Relaxed structures from a DFT study of Bi on Si's site at the Lomer edge dislocation in Si (Fd-3m)

They can include metastable forms and reference structures, such as a clean host or a free molecule. Learned potentials proposed many of the starting structures, and made any amorphous part.

The defect in the dipole's cell (BiSi559, net moment 1 μB), relaxed in r2SCAN:
560
Lattice="19.118 -19.3038 -1.9265 19.1181 19.3038 1.9234 0 0 15.3992" pbc="T T T"
Si 19.202 -17.248 0
Si 21.218 -15.867 -0.001
Si 17.392 -15.842 -0.001
Si 15.892 -11.682 -0.001
Si 19.627 -11.743 -0.002
Si 23.47 -11.735 -0.002
Si 12.126 -11.554 -0.001
Si 21.551 -10.35 -0.001
Si 25.452 -10.372 -0.001
Si 10.194 -10.29 0
Si 14.05 -10.292 -0.002
Si 17.783 -10.321 -0.001
Si 8.276 -6.471 0
Si 12.117 -6.471 -0.001
Si 15.827 -6.309 -0.001
Si 19.528 -6.197 0
Si 23.38 -6.191 0.012
Si 31.313 -6.072 0.018
Si 27.358 -6.039 -0.008
Si 10.196 -5.237 -0.001
Si 6.494 -5.022 0
Si 13.899 -5.022 -0.001
Si 17.578 -4.814 -0.001
Si 21.392 -4.809 0.001
Si 25.269 -4.773 0.022
Si 33.357 -4.747 0.004
Si 29.368 -4.624 0.034
Si 9.005 -1.244 -0.001
Si 11.386 -1.244 0
Si 5.415 -0.765 0.001
Si 14.973 -0.763 0
Si 1.546 -0.708 0.001
Si 18.834 -0.704 0.001
Si 22.69 -0.662 0.009
Si 35.914 -0.665 0
Si 31.977 -0.543 0.008
Si 26.576 -0.394 0.196
Si 18.852 -18.592 1.924
Si 17.579 -14.486 1.924
Si 21.397 -14.496 1.924
Si 19.532 -13.109 1.924
Si 23.398 -13.137 1.923
Si 15.825 -12.994 1.924
Si 10.195 -9.009 1.924
Si 14.052 -9.007 1.922
Si 17.782 -8.986 1.924
Si 21.545 -8.967 1.928
Si 25.452 -8.938 1.923
Si 29.316 -8.932 1.924
Si 8.263 -7.745 1.925
Si 12.127 -7.745 1.924
Si 15.895 -7.621 1.923
Si 19.627 -7.565 1.925
Si 23.463 -7.587 1.934
Si 27.38 -7.483 1.923
Si 10.196 -3.992 1.924
Si 6.586 -3.721 1.925
Si 13.807 -3.72 1.925
Si 17.389 -3.459 1.924
Si 21.208 -3.438 1.925
Si 25.148 -3.343 1.925
Si 33.473 -3.344 1.926
Si 29.323 -3.108 1.923
Si 8.508 -2.477 1.924
Si 11.885 -2.477 1.925
Si 4.989 -2.098 1.925
Si 15.403 -2.096 1.924
Si 19.195 -2.047 1.924
Si 23.044 -2.017 1.928
Si 35.576 -2.019 1.924
Si 31.578 -1.897 1.927
Si 7.942 1.895 1.925
Si 12.448 1.896 1.925
Si 3.941 2.022 1.925
Si 16.444 2.025 1.926
Si 20.295 2.059 1.927
Si 34.523 2.102 1.925
Si 27.621 2.514 1.942
Si 30.997 2.477 1.924
Si 10.195 3.11 1.925
Si 6.046 3.342 1.925
Si 14.341 3.345 1.926
Si 18.282 3.443 1.926
Si 22.086 3.489 1.936
Si 25.684 3.734 1.927
Si 32.921 3.721 1.923
Si 29.321 4.01 1.931
Si 8.26 7.481 1.925
Si 12.132 7.481 1.925
Si 16.037 7.568 1.925
Si 19.873 7.57 1.925
Si 23.609 7.629 1.925
Si 27.379 7.75 1.924
Si 10.197 8.924 1.925
Si 14.06 8.929 1.926
Si 17.952 8.96 1.925
Si 21.72 8.989 1.924
Si 25.455 9.013 1.924
Si 23.685 12.995 1.924
Si 16.125 13.131 1.928
Si 19.983 13.109 1.925
Si 18.122 14.497 1.925
Si 21.934 14.489 1.924
Si 27.04 -1.892 1.968
Si 24.063 2.133 1.952
Si 19.2 -17.249 3.849
Si 21.218 -15.867 3.848
Si 17.39 -15.843 3.848
Si 15.893 -11.682 3.849
Si 23.471 -11.734 3.848
Si 12.132 -11.546 3.849
Si 25.453 -10.371 3.849
Si 10.195 -10.289 3.85
Si 14.055 -10.287 3.849
Si 17.783 -10.321 3.849
Si 8.275 -6.471 3.85
Si 12.117 -6.471 3.849
Si 15.828 -6.309 3.849
Si 19.529 -6.196 3.849
Si 23.393 -6.17 3.849
Si 27.35 -6.034 3.846
Si 31.278 -6.038 3.848
Si 10.196 -5.237 3.849
Si 6.492 -5.022 3.85
Si 13.9 -5.022 3.849
Si 17.58 -4.815 3.849
Si 21.394 -4.809 3.849
Si 25.286 -4.743 3.848
Si 33.339 -4.741 3.849
Si 29.315 -4.574 3.848
Si 9.006 -1.244 3.849
Si 11.387 -1.244 3.85
Si 14.977 -0.763 3.849
Si 18.843 -0.705 3.849
Si 35.906 -0.665 3.848
Si 31.962 -0.542 3.85
Si 7.548 0.545 3.85
Si 12.844 0.546 3.849
Si 3.606 0.668 3.85
Si 16.783 0.671 3.849
Si 20.652 0.714 3.849
Si 34.098 0.767 3.848
Si 28.116 1.249 3.848
Si 30.498 1.244 3.849
Si 6.172 4.74 3.85
Si 33.015 5.024 3.848
Si 27.389 6.476 3.849
Si 21.724 10.324 3.849
Si 25.458 10.297 3.848
Si 19.88 11.743 3.85
Si 23.614 11.684 3.849
Si 22.121 15.845 3.849
Si 18.297 15.868 3.85
Si 20.313 17.252 3.849
Si 19.626 -11.745 3.85
Si 21.549 -10.354 3.852
Si 5.414 -0.765 3.85
Si 1.543 -0.709 3.85
Si 22.71 -0.663 3.851
Si 26.648 -0.534 3.872
Si 24.513 0.773 3.854
Si 10.195 4.571 3.85
Si 14.215 4.742 3.851
Si 18.104 4.812 3.851
Si 21.909 4.837 3.858
Si 25.6 5.033 3.852
Si 29.317 5.252 3.855
Si 8.234 6.034 3.85
Si 12.156 6.035 3.851
Si 16.107 6.168 3.851
Si 19.961 6.209 3.854
Si 23.672 6.319 3.851
Si 31.238 6.481 3.851
Si 17.957 10.349 3.851
Si 14.07 10.353 3.858
Si 16.041 11.731 3.853
Si 12.149 11.796 3.865
Si 18.852 -18.592 5.773
Si 17.578 -14.488 5.773
Si 21.397 -14.497 5.773
Si 19.529 -13.113 5.773
Si 23.399 -13.137 5.772
Si 15.825 -12.995 5.774
Si 10.195 -9.009 5.775
Si 14.052 -9.006 5.775
Si 17.783 -8.985 5.774
Si 21.551 -8.958 5.773
Si 25.451 -8.935 5.773
Si 29.313 -8.927 5.773
Si 8.263 -7.745 5.775
Si 12.127 -7.745 5.774
Si 15.896 -7.621 5.775
Si 19.627 -7.564 5.773
Si 23.469 -7.572 5.773
Si 27.377 -7.483 5.773
Si 10.196 -3.991 5.774
Si 6.585 -3.721 5.774
Si 13.808 -3.72 5.774
Si 17.391 -3.458 5.773
Si 21.213 -3.437 5.773
Si 25.157 -3.342 5.772
Si 33.465 -3.342 5.773
Si 29.314 -3.11 5.773
Si 8.507 -2.477 5.774
Si 11.885 -2.478 5.774
Si 4.988 -2.098 5.775
Si 15.404 -2.096 5.774
Si 19.197 -2.049 5.774
Si 23.052 -2.019 5.773
Si 35.571 -2.02 5.772
Si 27.053 -1.894 5.774
Si 31.569 -1.895 5.773
Si 7.942 1.895 5.774
Si 12.45 1.895 5.774
Si 3.94 2.021 5.775
Si 16.447 2.024 5.774
Si 20.3 2.056 5.773
Si 24.088 2.109 5.774
Si 34.52 2.101 5.772
Si 27.618 2.485 5.771
Si 30.998 2.478 5.773
Si 10.196 3.109 5.774
Si 6.046 3.342 5.774
Si 14.342 3.345 5.775
Si 18.287 3.44 5.773
Si 22.102 3.472 5.774
Si 25.693 3.725 5.773
Si 32.921 3.722 5.772
Si 29.311 3.996 5.773
Si 8.259 7.481 5.776
Si 12.131 7.482 5.776
Si 16.038 7.566 5.778
Si 19.869 7.576 5.775
Si 23.609 7.632 5.773
Si 27.379 7.753 5.773
Si 10.195 8.925 5.776
Si 14.062 8.926 5.78
Si 17.948 8.963 5.776
Si 21.719 8.991 5.774
Si 25.455 9.015 5.774
Si 23.682 12.996 5.773
Si 16.113 13.137 5.775
Si 19.978 13.111 5.774
Si 18.113 14.498 5.774
Si 21.93 14.489 5.774
Si 19.202 -17.248 7.697
Si 21.218 -15.867 7.697
Si 17.391 -15.843 7.698
Si 15.892 -11.682 7.699
Si 19.625 -11.745 7.696
Si 23.471 -11.734 7.697
Si 12.126 -11.554 7.699
Si 21.548 -10.354 7.694
Si 25.453 -10.371 7.697
Si 10.194 -10.29 7.699
Si 14.05 -10.292 7.699
Si 17.782 -10.322 7.699
Si 8.275 -6.47 7.7
Si 12.117 -6.47 7.699
Si 15.828 -6.308 7.699
Si 19.53 -6.196 7.698
Si 23.393 -6.17 7.697
Si 27.35 -6.033 7.699
Si 31.278 -6.038 7.698
Si 10.196 -5.237 7.699
Si 6.492 -5.021 7.699
Si 13.9 -5.021 7.699
Si 17.58 -4.814 7.699
Si 21.394 -4.809 7.697
Si 25.286 -4.743 7.697
Si 33.339 -4.741 7.696
Si 29.315 -4.574 7.698
Si 9.006 -1.244 7.699
Si 11.387 -1.244 7.699
Si 5.413 -0.765 7.7
Si 14.977 -0.763 7.698
Si 1.543 -0.709 7.699
Si 18.843 -0.705 7.698
Si 22.71 -0.663 7.695
Si 35.906 -0.665 7.696
Si 26.648 -0.533 7.676
Si 31.962 -0.542 7.695
Si 7.548 0.545 7.699
Si 12.844 0.546 7.699
Si 3.606 0.668 7.7
Si 16.783 0.672 7.698
Si 20.652 0.714 7.697
Si 24.513 0.774 7.693
Si 34.098 0.767 7.696
Si 28.116 1.249 7.696
Si 30.499 1.244 7.697
Si 10.195 4.57 7.699
Si 6.172 4.739 7.699
Si 14.215 4.741 7.699
Si 18.107 4.808 7.698
Si 21.91 4.836 7.69
Si 25.601 5.033 7.694
Si 33.014 5.023 7.697
Si 29.317 5.252 7.69
Si 8.234 6.032 7.699
Si 12.155 6.034 7.699
Si 16.11 6.163 7.699
Si 19.962 6.208 7.695
Si 23.672 6.318 7.695
Si 27.389 6.476 7.697
Si 31.238 6.481 7.694
Si 21.722 10.325 7.699
Si 25.457 10.298 7.699
Si 14.058 10.367 7.699
Si 17.953 10.351 7.7
Si 16.036 11.735 7.7
Si 19.877 11.744 7.699
Si 23.613 11.684 7.698
Si 12.132 11.819 7.7
Si 22.12 15.845 7.699
Si 18.293 15.869 7.699
Si 20.31 17.251 7.698
Si 18.856 -18.591 9.622
Si 17.578 -14.487 9.623
Si 21.396 -14.497 9.623
Si 19.531 -13.11 9.623
Si 23.398 -13.137 9.622
Si 15.824 -12.995 9.624
Si 10.195 -9.01 9.624
Si 14.051 -9.008 9.623
Si 17.782 -8.986 9.623
Si 21.545 -8.966 9.618
Si 25.452 -8.938 9.622
Si 29.316 -8.932 9.621
Si 8.263 -7.746 9.624
Si 12.127 -7.746 9.623
Si 15.895 -7.622 9.623
Si 19.626 -7.565 9.622
Si 23.463 -7.587 9.612
Si 27.38 -7.483 9.622
Si 10.196 -3.991 9.624
Si 6.586 -3.721 9.624
Si 13.807 -3.72 9.624
Si 17.389 -3.458 9.623
Si 21.208 -3.438 9.621
Si 25.147 -3.342 9.619
Si 33.473 -3.344 9.62
Si 29.323 -3.108 9.623
Si 8.507 -2.477 9.623
Si 11.885 -2.477 9.624
Si 4.989 -2.097 9.625
Si 15.403 -2.095 9.623
Si 19.195 -2.047 9.623
Si 23.043 -2.016 9.618
Si 35.576 -2.019 9.621
Si 27.04 -1.893 9.579
Si 31.578 -1.896 9.618
Si 7.942 1.895 9.624
Si 12.448 1.895 9.624
Si 3.941 2.021 9.624
Si 16.444 2.025 9.622
Si 20.295 2.058 9.621
Si 24.064 2.132 9.596
Si 34.523 2.102 9.62
Si 27.621 2.514 9.601
Si 30.997 2.477 9.622
Si 10.195 3.109 9.624
Si 6.046 3.342 9.624
Si 14.341 3.345 9.623
Si 18.283 3.441 9.623
Si 22.087 3.488 9.613
Si 25.684 3.734 9.619
Si 32.921 3.721 9.622
Si 29.321 4.01 9.614
Si 8.259 7.481 9.623
Si 12.131 7.481 9.623
Si 16.039 7.565 9.62
Si 19.874 7.569 9.622
Si 23.609 7.628 9.621
Si 27.379 7.75 9.622
Si 10.195 8.925 9.623
Si 14.063 8.925 9.618
Si 17.952 8.959 9.622
Si 21.72 8.988 9.622
Si 25.455 9.012 9.623
Si 23.682 12.996 9.623
Si 16.113 13.137 9.624
Si 19.978 13.111 9.624
Si 18.114 14.498 9.623
Si 21.93 14.489 9.624
Si 26.576 -0.395 11.351
Si 19.2 -17.248 11.548
Si 21.218 -15.867 11.548
Si 17.39 -15.843 11.548
Si 15.892 -11.682 11.549
Si 19.627 -11.743 11.548
Si 23.47 -11.735 11.547
Si 12.127 -11.553 11.549
Si 21.551 -10.351 11.547
Si 25.452 -10.372 11.547
Si 10.193 -10.29 11.549
Si 14.051 -10.292 11.548
Si 17.783 -10.321 11.549
Si 8.276 -6.472 11.549
Si 12.117 -6.471 11.548
Si 15.827 -6.309 11.548
Si 19.528 -6.197 11.547
Si 23.38 -6.191 11.534
Si 31.313 -6.071 11.528
Si 10.196 -5.237 11.549
Si 6.494 -5.022 11.549
Si 13.899 -5.022 11.548
Si 17.578 -4.815 11.548
Si 21.391 -4.809 11.545
Si 25.27 -4.773 11.522
Si 33.358 -4.747 11.541
Si 29.368 -4.624 11.511
Si 9.005 -1.244 11.548
Si 11.387 -1.244 11.549
Si 5.415 -0.765 11.549
Si 14.974 -0.763 11.548
Si 1.546 -0.708 11.549
Si 18.834 -0.703 11.546
Si 22.69 -0.662 11.538
Si 35.914 -0.665 11.544
Si 31.977 -0.544 11.538
Si 7.549 0.545 11.549
Si 12.842 0.546 11.549
Si 3.608 0.669 11.549
Si 16.778 0.673 11.547
Si 20.642 0.716 11.546
Si 24.457 0.816 11.518
Si 34.105 0.769 11.545
Si 30.502 1.238 11.547
Si 28.119 1.292 11.527
Si 10.195 4.571 11.549
Si 6.172 4.74 11.549
Si 14.216 4.741 11.549
Si 18.105 4.81 11.548
Si 21.913 4.83 11.547
Si 25.599 5.032 11.546
Si 33.012 5.022 11.548
Si 29.31 5.242 11.548
Si 8.234 6.034 11.548
Si 12.156 6.034 11.548
Si 16.107 6.167 11.548
Si 19.965 6.204 11.548
Si 23.671 6.318 11.547
Si 27.387 6.475 11.547
Si 31.232 6.475 11.548
Si 17.958 10.347 11.547
Si 21.725 10.322 11.547
Si 25.458 10.296 11.548
Si 14.07 10.352 11.541
Si 16.042 11.73 11.545
Si 19.881 11.742 11.547
Si 23.614 11.683 11.547
Si 12.149 11.795 11.534
Si 22.121 15.845 11.548
Si 18.297 15.868 11.548
Si 20.313 17.252 11.548
Si 27.358 -6.039 11.553
Si 18.856 -18.591 13.474
Si 17.578 -14.487 13.473
Si 21.396 -14.497 13.473
Si 19.531 -13.11 13.473
Si 23.398 -13.137 13.472
Si 15.824 -12.995 13.473
Si 10.195 -9.01 13.474
Si 14.051 -9.008 13.473
Si 17.783 -8.985 13.473
Si 21.55 -8.96 13.472
Si 25.45 -8.939 13.472
Si 29.318 -8.933 13.472
Si 8.263 -7.746 13.474
Si 12.127 -7.746 13.473
Si 15.895 -7.621 13.473
Si 19.628 -7.563 13.473
Si 23.469 -7.575 13.472
Si 27.381 -7.491 13.473
Si 10.196 -3.992 13.474
Si 6.589 -3.722 13.474
Si 13.803 -3.721 13.473
Si 17.377 -3.46 13.473
Si 24.952 -3.47 13.472
Si 21.178 -3.443 13.473
Si 33.542 -3.362 13.472
Si 29.637 -3.292 13.473
Si 8.509 -2.477 13.473
Si 11.883 -2.477 13.474
Si 4.995 -2.097 13.475
Si 15.395 -2.096 13.473
Si 19.175 -2.044 13.473
Si 22.993 -2.007 13.473
Si 35.613 -2.021 13.472
Bi 27.122 -1.91 13.474
Si 31.687 -1.904 13.473
Si 7.942 1.895 13.474
Si 12.448 1.896 13.474
Si 3.94 2.022 13.474
Si 16.445 2.024 13.473
Si 20.297 2.057 13.473
Si 24.079 2.12 13.474
Si 34.52 2.101 13.472
Si 27.606 2.487 13.471
Si 30.992 2.475 13.472
Si 10.195 3.111 13.474
Si 6.046 3.342 13.474
Si 14.341 3.345 13.474
Si 18.284 3.442 13.474
Si 22.095 3.478 13.474
Si 25.686 3.733 13.473
Si 32.917 3.719 13.472
Si 29.305 3.994 13.472
Si 8.26 7.481 13.474
Si 12.132 7.481 13.473
Si 16.038 7.568 13.474
Si 19.873 7.569 13.473
Si 23.609 7.629 13.473
Si 27.379 7.749 13.473
Si 10.197 8.924 13.473
Si 14.061 8.929 13.473
Si 17.952 8.96 13.473
Si 21.72 8.989 13.473
Si 25.455 9.013 13.473
Si 23.685 12.995 13.472
Si 16.126 13.13 13.47
Si 19.984 13.108 13.472
Si 18.122 14.497 13.472
Si 21.934 14.489 13.473
Si 7.549 0.545 15.399
Si 12.841 0.546 15.399
Si 3.608 0.669 15.4
Si 16.778 0.673 15.4
Si 20.641 0.717 15.4
Si 24.457 0.816 15.429
Si 34.106 0.769 15.399
Si 30.502 1.238 15.398
Si 28.12 1.292 15.415
Si 10.195 4.571 15.399
Si 6.172 4.74 15.399
Si 14.216 4.741 15.399
Si 18.106 4.81 15.399
Si 21.914 4.831 15.4
Si 25.599 5.032 15.399
Si 33.012 5.022 15.397
Si 29.31 5.243 15.397
Si 8.234 6.034 15.399
Si 12.156 6.035 15.399
Si 16.108 6.167 15.4
Si 19.965 6.205 15.399
Si 23.672 6.318 15.398
Si 27.388 6.475 15.398
Si 31.232 6.475 15.396
Si 17.957 10.349 15.399
Si 21.724 10.323 15.398
Si 25.457 10.296 15.398
Si 14.065 10.361 15.399
Si 16.041 11.733 15.399
Si 19.88 11.744 15.399
Si 23.614 11.683 15.398
Si 12.142 11.809 15.399
Si 22.131 15.844 15.398
Si 18.323 15.863 15.398
Si 20.326 17.252 15.398
